Relaxed structures: P63/mmc Ti3SiC2(0001) on Pnma Ca2Si(001)

9 cells of Ti3SiC2(0001) on 2 of Ca2Si(001), with [2-1-10] along [1-10]; the film is strained by +4.6% and −4.7% in the plane and +0.1% along its normal. The learned potential PET-MAD placed the film on the substrate, for up to three pairs of terminations. DFT then relaxed up to 6 Å on each side of the interface, with the rest of the substrate held and the rest of the film rigid, and the same atoms of each slab alone.

The interface (36 C, 40 Ca, 38 Si and 54 Ti atoms), relaxed in r2SCAN+rVV10:
168
Lattice="4.809 7.5898 0 -4.809 7.5898 0 0 0 51.84" pbc="T T F"
Ca -1.203 3.541 6.766
Ca -1.203 11.131 6.766
Si 1.2 1.941 7.395
Ca -3.615 6.577 7.411
Ca 1.194 6.577 7.411
Si 1.2 9.531 7.395
Ca -1.204 8.663 8.884
Ca 3.605 8.664 8.884
Si -1.21 5.679 9.039
Si 3.599 5.679 9.039
Ca 1.201 3.678 9.789
Ca 1.201 11.268 9.789
Ca -3.603 7.482 11.058
Ca 1.206 7.482 11.058
Si -1.202 1.921 11.73
Si -1.202 9.511 11.73
Ca -1.202 4.967 11.99
Ca -1.202 12.557 11.99
Ca 1.202 2.623 13.343
Ca 1.202 10.213 13.343
Si 1.202 5.669 13.603
Si 1.202 13.259 13.603
Ca -1.202 7.735 14.274
Ca 3.607 7.735 14.274
Ca -1.202 3.94 15.559
Ca -1.202 11.53 15.559
Si -3.607 9.464 16.229
Si 1.202 9.464 16.229
Ca -3.607 6.418 16.489
Ca 1.202 6.418 16.489
Ca -1.202 8.762 17.842
Ca 3.607 8.762 17.842
Si -1.202 5.716 18.102
Si 3.607 5.716 18.102
Ca 1.202 3.65 18.773
Ca 1.202 11.239 18.773
Ca -3.607 7.444 20.058
Ca 1.202 7.444 20.058
Si -1.202 1.921 20.728
Si -1.202 9.511 20.728
Ca -1.202 4.967 20.989
Ca -1.202 12.557 20.989
Ca 1.202 2.623 22.341
Ca 1.202 10.213 22.341
Si 1.202 5.669 22.601
Si 1.202 13.259 22.601
Ca -1.223 7.769 23.24
Ca 3.619 7.709 23.31
Ca -1.203 3.703 24.396
Ca -1.212 11.558 24.405
Si -3.697 9.343 25.11
Si 1.296 9.371 25.119
Ca 1.095 6.449 25.628
Ca -3.502 6.427 25.697
Ca -1.2 9.234 26.917
Si -1.212 12.785 26.929
Ca 3.609 8.322 26.952
Ca 0.833 3.561 27.592
Ca 1.594 11.131 27.625
Si -1.185 6.036 27.743
Si 3.193 5.804 29.165
Si 0.593 5.815 29.425
Si -3.105 5.869 29.354
Si 1.926 8.02 29.435
Si -4.296 8.062 29.409
Si -1.197 2.382 29.515
Si -1.226 7.678 29.599
Si -2.536 9.906 29.592
Si 0.091 9.874 29.571
Ti 1.985 4.547 31.412
Ti -1.197 4.569 31.427
Ti 0.409 12.128 31.414
Ti 3.605 7.121 31.472
Ti 1.991 9.6 31.548
Ti 0.415 2.016 31.553
Ti -2.828 7.133 31.559
Ti 0.393 7.144 31.571
Ti -1.212 9.567 31.684
C 2.001 11.349 32.55
C 0.389 3.762 32.559
C -1.209 6.246 32.609
C 2.011 6.251 32.571
C 3.602 8.788 32.641
C -1.207 11.349 32.577
C 0.382 13.834 32.566
C -2.832 8.787 32.713
C 0.417 8.793 32.714
Ti -1.209 2.908 33.893
Ti -2.81 5.42 33.88
Ti 0.395 5.422 33.885
Ti -4.426 7.947 33.916
Ti 2.011 7.948 33.915
Ti -2.82 10.504 33.915
Ti 0.403 10.505 33.913
Ti -1.209 13.017 33.87
Ti -1.212 7.933 33.95
C 0.394 2.057 35.185
C -1.209 4.587 35.185
C 1.997 4.587 35.185
C -2.812 7.117 35.185
C 0.394 7.117 35.185
C 3.6 7.117 35.185
C -1.209 9.647 35.185
C 1.997 9.647 35.185
C 0.394 12.177 35.185
Ti 0.395 3.761 36.291
Ti -1.209 6.291 36.291
Ti 1.997 6.291 36.291
Ti -2.812 8.821 36.291
Ti 0.394 8.821 36.291
Ti 3.6 8.821 36.291
Ti -1.209 11.351 36.291
Ti 1.997 11.351 36.291
Ti 0.394 13.881 36.291
Si -1.213 2.969 38.315
Si -2.816 5.499 38.315
Si 0.39 5.499 38.315
Si -4.419 8.029 38.315
Si -1.213 8.029 38.315
Si 1.993 8.029 38.315
Si -2.816 10.559 38.315
Si 0.39 10.559 38.315
Si -1.213 13.089 38.315
Ti 0.392 3.761 40.34
Ti -1.211 6.291 40.34
Ti 1.995 6.292 40.34
Ti -2.814 8.821 40.34
Ti 0.392 8.821 40.34
Ti 3.598 8.821 40.34
Ti -1.211 11.351 40.34
Ti 1.995 11.351 40.34
Ti 0.392 13.881 40.34
C 0.392 2.056 41.44
C -1.211 4.586 41.44
C 1.995 4.586 41.44
C -2.814 7.115 41.44
C 0.392 7.115 41.44
C 3.599 7.115 41.44
C -1.211 9.645 41.44
C 1.995 9.646 41.44
C 0.392 12.175 41.44
Ti -1.211 2.89 42.719
Ti -2.814 5.42 42.719
Ti 0.392 5.42 42.719
Ti -4.417 7.95 42.719
Ti -1.211 7.95 42.719
Ti 1.995 7.95 42.719
Ti -2.814 10.48 42.719
Ti 0.392 10.48 42.719
Ti -1.211 13.01 42.719
C 0.39 3.721 44.042
C -1.213 6.251 44.042
C 1.993 6.251 44.042
C -2.816 8.781 44.042
C 0.39 8.781 44.042
C 3.596 8.781 44.042
C -1.213 11.311 44.042
C 1.993 11.311 44.042
C 0.39 13.841 44.042
Ti 0.389 2.005 45.087
Ti -1.214 4.534 45.087
Ti 1.992 4.535 45.087
Ti -2.817 7.064 45.087
Ti 0.389 7.064 45.087
Ti 3.595 7.064 45.087
Ti -1.214 9.594 45.087
Ti 1.992 9.594 45.087
Ti 0.389 12.124 45.087

The strained slab of P63/mmc Ti3SiC2(0001) alone (36 C, 18 Si and 54 Ti atoms), relaxed in r2SCAN+rVV10:
108
Lattice="4.809 7.5898 0 -4.809 7.5898 0 0 0 30.24" pbc="T T F"
Si -1.459 6.248 7.22
Si 1.619 8.331 7.226
Si 1.038 13.531 7.247
Si -4.342 8.271 7.311
Si -0.712 8.431 7.255
Si 0.348 4.761 7.372
Si 2.233 6.146 7.402
Si -1.349 2.283 7.457
Si -2.622 9.899 7.51
Ti 1.963 4.548 9.489
Ti -1.209 4.557 9.49
Ti 0.381 7.087 9.48
Ti 3.607 7.142 9.455
Ti -2.825 7.154 9.506
Ti 0.399 12.196 9.515
Ti 0.391 2.052 9.567
Ti -1.218 9.629 9.617
Ti 1.999 9.625 9.594
C 0.374 3.764 10.624
C -1.223 6.277 10.592
C 1.996 6.278 10.59
C 0.393 8.791 10.635
C 3.581 8.809 10.631
C -1.208 11.37 10.581
C 1.974 11.366 10.577
C 0.386 13.878 10.581
C -2.812 8.825 10.658
Ti -1.218 2.924 11.915
Ti -2.81 5.456 11.891
Ti 0.384 5.452 11.891
Ti -4.427 7.979 11.904
Ti -1.214 7.964 11.914
Ti 1.983 7.962 11.905
Ti -2.829 10.519 11.92
Ti 0.386 10.509 11.914
Ti -1.23 13.052 11.879
C 0.383 2.083 13.181
C -1.22 4.613 13.181
C 1.986 4.613 13.181
C -2.823 7.142 13.181
C 0.383 7.142 13.181
C 3.589 7.143 13.181
C -1.22 9.672 13.181
C 1.986 9.672 13.181
C 0.383 12.202 13.181
Ti 0.383 3.786 14.287
Ti -1.22 6.316 14.287
Ti 1.986 6.316 14.287
Ti -2.823 8.846 14.287
Ti 0.383 8.846 14.287
Ti 3.589 8.846 14.287
Ti -1.22 11.376 14.287
Ti 1.986 11.376 14.287
Ti 0.383 13.906 14.287
Si -1.224 2.995 16.312
Si -2.827 5.525 16.312
Si 0.379 5.525 16.312
Si -4.43 8.054 16.312
Si -1.224 8.054 16.312
Si 1.982 8.055 16.312
Si -2.827 10.584 16.312
Si 0.379 10.584 16.312
Si -1.224 13.114 16.312
Ti 0.381 3.787 18.336
Ti -1.222 6.317 18.336
Ti 1.984 6.317 18.336
Ti -2.825 8.847 18.336
Ti 0.381 8.847 18.336
Ti 3.587 8.847 18.336
Ti -1.222 11.377 18.336
Ti 1.984 11.377 18.336
Ti 0.381 13.907 18.336
C 0.381 2.081 19.436
C -1.222 4.611 19.436
C 1.984 4.611 19.436
C -2.825 7.141 19.436
C 0.381 7.141 19.436
C 3.587 7.141 19.436
C -1.222 9.671 19.436
C 1.984 9.671 19.436
C 0.381 12.201 19.436
Ti -1.223 2.915 20.715
Ti -2.826 5.445 20.715
Ti 0.38 5.445 20.715
Ti -4.429 7.975 20.715
Ti -1.223 7.975 20.715
Ti 1.983 7.975 20.715
Ti -2.826 10.505 20.715
Ti 0.38 10.505 20.715
Ti -1.223 13.035 20.715
C 0.379 3.746 22.038
C -1.224 6.276 22.038
C 1.982 6.276 22.038
C -2.827 8.806 22.038
C 0.379 8.806 22.038
C 3.585 8.806 22.038
C -1.224 11.336 22.038
C 1.982 11.336 22.038
C 0.379 13.866 22.038
Ti 0.378 2.03 23.083
Ti -1.225 4.56 23.083
Ti 1.981 4.56 23.083
Ti -2.828 7.09 23.083
Ti 0.378 7.09 23.083
Ti 3.584 7.09 23.083
Ti -1.225 9.62 23.083
Ti 1.981 9.62 23.083
Ti 0.378 12.15 23.083

The interface (36 C, 40 Ca, 38 Si and 54 Ti atoms), relaxed in r2SCAN+rVV10:
168
Lattice="4.809 7.5898 0 -4.809 7.5898 0 0 0 51.84" pbc="T T F"
Ca -1.203 3.541 6.525
Ca -1.203 11.131 6.525
Si 1.2 1.941 7.154
Ca -3.615 6.577 7.17
Ca 1.194 6.577 7.17
Si 1.2 9.531 7.154
Ca -1.204 8.663 8.643
Ca 3.605 8.664 8.643
Si -1.21 5.679 8.798
Si 3.599 5.679 8.798
Ca 1.201 3.678 9.548
Ca 1.201 11.268 9.548
Ca -3.603 7.482 10.817
Ca 1.206 7.482 10.817
Si -1.202 1.921 11.489
Si -1.202 9.511 11.489
Ca -1.202 4.967 11.749
Ca -1.202 12.557 11.749
Ca 1.202 2.623 13.102
Ca 1.202 10.213 13.102
Si 1.202 5.669 13.362
Si 1.202 13.259 13.362
Ca -1.202 7.735 14.032
Ca 3.607 7.735 14.032
Ca -1.202 3.94 15.318
Ca -1.202 11.53 15.318
Si -3.607 9.464 15.988
Si 1.202 9.464 15.988
Ca -3.607 6.418 16.248
Ca 1.202 6.418 16.248
Ca -1.202 8.762 17.601
Ca 3.607 8.762 17.601
Si -1.202 5.716 17.861
Si 3.607 5.716 17.861
Ca 1.202 3.65 18.532
Ca 1.202 11.239 18.532
Ca -3.607 7.444 19.817
Ca 1.202 7.444 19.817
Si -1.202 1.921 20.487
Si -1.202 9.511 20.487
Ca -1.202 4.967 20.747
Ca -1.202 12.557 20.747
Ca 1.202 2.623 22.1
Ca 1.202 10.213 22.1
Si 1.202 5.669 22.36
Si 1.202 13.259 22.36
Ca 3.607 7.743 23.024
Ca -1.201 7.75 23.029
Ca -1.201 3.902 24.077
Ca -1.203 11.586 24.252
Si -3.673 9.325 24.805
Si 1.27 9.326 24.805
Ca -3.58 6.53 25.587
Ca 1.177 6.532 25.59
Ca 3.609 8.552 26.711
Ca -1.203 8.97 26.674
Ca 0.918 3.601 27.004
Ca 1.488 11.191 27.005
Si -1.203 12.823 27.287
Si -1.199 5.897 27.431
Ti -2.766 6.739 29.541
Ti 0.38 6.738 29.54
Ti -1.194 4.183 29.563
Ti 3.617 6.73 29.575
Ti 0.406 1.705 29.653
Ti 2.08 4.203 29.669
Ti -1.192 9.296 29.697
Ti 2.018 9.295 29.653
Ti 0.345 11.794 29.671
C -2.799 5.028 30.62
C 0.414 5.028 30.617
C -4.388 7.548 30.623
C 2.003 7.547 30.622
C -1.192 7.551 30.648
C -1.193 2.495 30.704
C -2.794 10.088 30.717
C 0.409 10.089 30.718
C -1.193 12.64 30.724
Ti 0.405 3.349 31.991
Ti -1.192 5.862 31.954
Ti 2.005 5.878 31.979
Ti -2.8 8.386 31.987
Ti 0.415 8.386 31.987
Ti 3.616 8.39 31.983
Ti -1.193 10.932 32.022
Ti 2.02 10.938 31.991
Ti 0.419 13.469 31.98
C 0.407 6.703 33.25
C 0.41 1.647 33.256
C -1.192 4.182 33.252
C 2.009 4.181 33.263
C -2.792 6.703 33.25
C 3.616 6.708 33.254
C -1.192 9.232 33.265
C 2.014 9.236 33.256
C 0.415 11.771 33.263
Ti -1.193 2.469 34.356
Ti -2.795 4.999 34.356
Ti 0.41 4.999 34.356
Ti -4.398 7.529 34.356
Ti -1.193 7.529 34.356
Ti 2.014 7.529 34.356
Ti -2.795 10.059 34.356
Ti 0.41 10.059 34.356
Ti -1.193 12.589 34.356
Si 0.411 3.262 36.381
Si -1.192 5.792 36.381
Si 2.014 5.792 36.381
Si -2.795 8.322 36.381
Si 0.411 8.322 36.381
Si 3.617 8.322 36.381
Si -1.192 10.852 36.381
Si 2.014 10.852 36.381
Si 0.411 13.381 36.381
Ti -1.19 2.469 38.404
Ti -2.793 4.999 38.404
Ti 0.413 4.999 38.404
Ti -4.396 7.529 38.404
Ti -1.19 7.529 38.404
Ti 2.016 7.529 38.404
Ti -2.793 10.059 38.404
Ti 0.413 10.059 38.404
Ti -1.19 12.589 38.404
C 0.412 1.642 39.511
C -1.191 4.172 39.511
C 2.015 4.172 39.511
C -2.794 6.702 39.511
C 0.412 6.702 39.511
C 3.618 6.702 39.511
C -1.191 9.232 39.511
C 2.015 9.232 39.511
C 0.412 11.762 39.511
Ti 0.41 3.34 40.8
Ti -1.193 5.869 40.8
Ti 2.013 5.869 40.8
Ti -2.796 8.399 40.8
Ti 0.41 8.399 40.8
Ti 3.616 8.399 40.8
Ti -1.193 10.929 40.8
Ti 2.013 10.929 40.8
Ti 0.41 13.459 40.8
C -1.192 2.5 42.088
C -2.795 5.03 42.088
C 0.411 5.03 42.088
C -4.398 7.56 42.088
C -1.192 7.56 42.088
C 2.014 7.56 42.088
C -2.795 10.09 42.088
C 0.411 10.09 42.088
C -1.192 12.62 42.088
Ti 0.412 1.678 43.198
Ti -1.191 4.208 43.198
Ti 2.015 4.208 43.198
Ti -2.794 6.738 43.198
Ti 0.412 6.738 43.198
Ti 3.618 6.738 43.198
Ti -1.191 9.268 43.198
Ti 2.015 9.268 43.198
Ti 0.412 11.798 43.198
Si 0.403 3.41 45.334
Si -1.2 5.94 45.334
Si 2.006 5.94 45.334
Si -2.803 8.47 45.334
Si 0.403 8.47 45.334
Si 3.609 8.47 45.334
Si -1.2 11 45.334
Si 2.006 11 45.334
Si 0.403 13.53 45.334

The strained slab of P63/mmc Ti3SiC2(0001) alone (36 C, 18 Si and 54 Ti atoms), relaxed in r2SCAN+rVV10:
108
Lattice="4.809 7.5898 0 -4.809 7.5898 0 0 0 28.8" pbc="T T F"
Ti 0.413 1.711 6.562
Ti -1.19 4.241 6.562
Ti 2.016 4.241 6.562
Ti -2.793 6.771 6.561
Ti 0.413 6.771 6.562
Ti 3.619 6.771 6.562
Ti -1.19 9.301 6.562
Ti 2.016 9.301 6.562
Ti 0.413 11.831 6.562
C -1.19 2.527 7.582
C -2.793 5.057 7.582
C 0.413 5.057 7.582
C -4.396 7.587 7.582
C -1.19 7.587 7.582
C 2.016 7.587 7.582
C -2.793 10.117 7.582
C 0.413 10.117 7.582
C -1.19 12.647 7.582
Ti 0.413 3.369 8.92
Ti -1.19 5.899 8.92
Ti 2.016 5.899 8.92
Ti -2.793 8.428 8.92
Ti 0.413 8.428 8.92
Ti 3.619 8.428 8.92
Ti -1.19 10.958 8.92
Ti 2.016 10.958 8.92
Ti 0.413 13.488 8.92
C 0.413 1.675 10.187
C -1.19 4.205 10.188
C 2.016 4.205 10.187
C -2.793 6.735 10.187
C 0.413 6.735 10.188
C 3.619 6.735 10.187
C -1.19 9.265 10.187
C 2.016 9.265 10.187
C 0.413 11.795 10.188
Ti -1.19 2.495 11.286
Ti -2.793 5.025 11.286
Ti 0.413 5.025 11.286
Ti -4.396 7.555 11.286
Ti -1.19 7.555 11.286
Ti 2.016 7.555 11.286
Ti -2.793 10.085 11.286
Ti 0.413 10.085 11.286
Ti -1.19 12.615 11.286
Si 0.414 3.288 13.31
Si -1.189 5.818 13.31
Si 2.017 5.818 13.31
Si -2.792 8.348 13.31
Si 0.414 8.348 13.31
Si 3.62 8.348 13.31
Si -1.189 10.877 13.31
Si 2.017 10.877 13.31
Si 0.414 13.407 13.31
Ti -1.188 2.495 15.332
Ti -2.791 5.025 15.332
Ti 0.415 5.025 15.332
Ti -4.394 7.555 15.332
Ti -1.188 7.555 15.332
Ti 2.018 7.555 15.332
Ti -2.791 10.084 15.332
Ti 0.415 10.085 15.332
Ti -1.188 12.614 15.332
C 0.414 1.668 16.44
C -1.189 4.198 16.44
C 2.017 4.198 16.44
C -2.792 6.728 16.44
C 0.414 6.728 16.44
C 3.62 6.728 16.44
C -1.189 9.258 16.44
C 2.017 9.258 16.44
C 0.414 11.788 16.44
Ti 0.413 3.365 17.729
Ti -1.19 5.895 17.729
Ti 2.016 5.895 17.729
Ti -2.793 8.425 17.729
Ti 0.413 8.425 17.729
Ti 3.619 8.425 17.729
Ti -1.19 10.955 17.729
Ti 2.016 10.955 17.729
Ti 0.413 13.485 17.729
C -1.189 2.526 19.017
C -2.792 5.056 19.017
C 0.414 5.056 19.017
C -4.395 7.586 19.017
C -1.189 7.586 19.017
C 2.017 7.586 19.017
C -2.792 10.116 19.017
C 0.414 10.116 19.017
C -1.189 12.646 19.017
Ti 0.414 1.704 20.127
Ti -1.189 4.234 20.127
Ti 2.017 4.234 20.127
Ti -2.792 6.764 20.127
Ti 0.414 6.764 20.127
Ti 3.62 6.764 20.127
Ti -1.189 9.294 20.127
Ti 2.017 9.294 20.127
Ti 0.414 11.824 20.127
Si 0.405 3.436 22.264
Si -1.198 5.966 22.264
Si 2.008 5.966 22.264
Si -2.801 8.496 22.264
Si 0.405 8.496 22.264
Si 3.611 8.496 22.264
Si -1.198 11.026 22.264
Si 2.008 11.026 22.264
Si 0.405 13.556 22.264
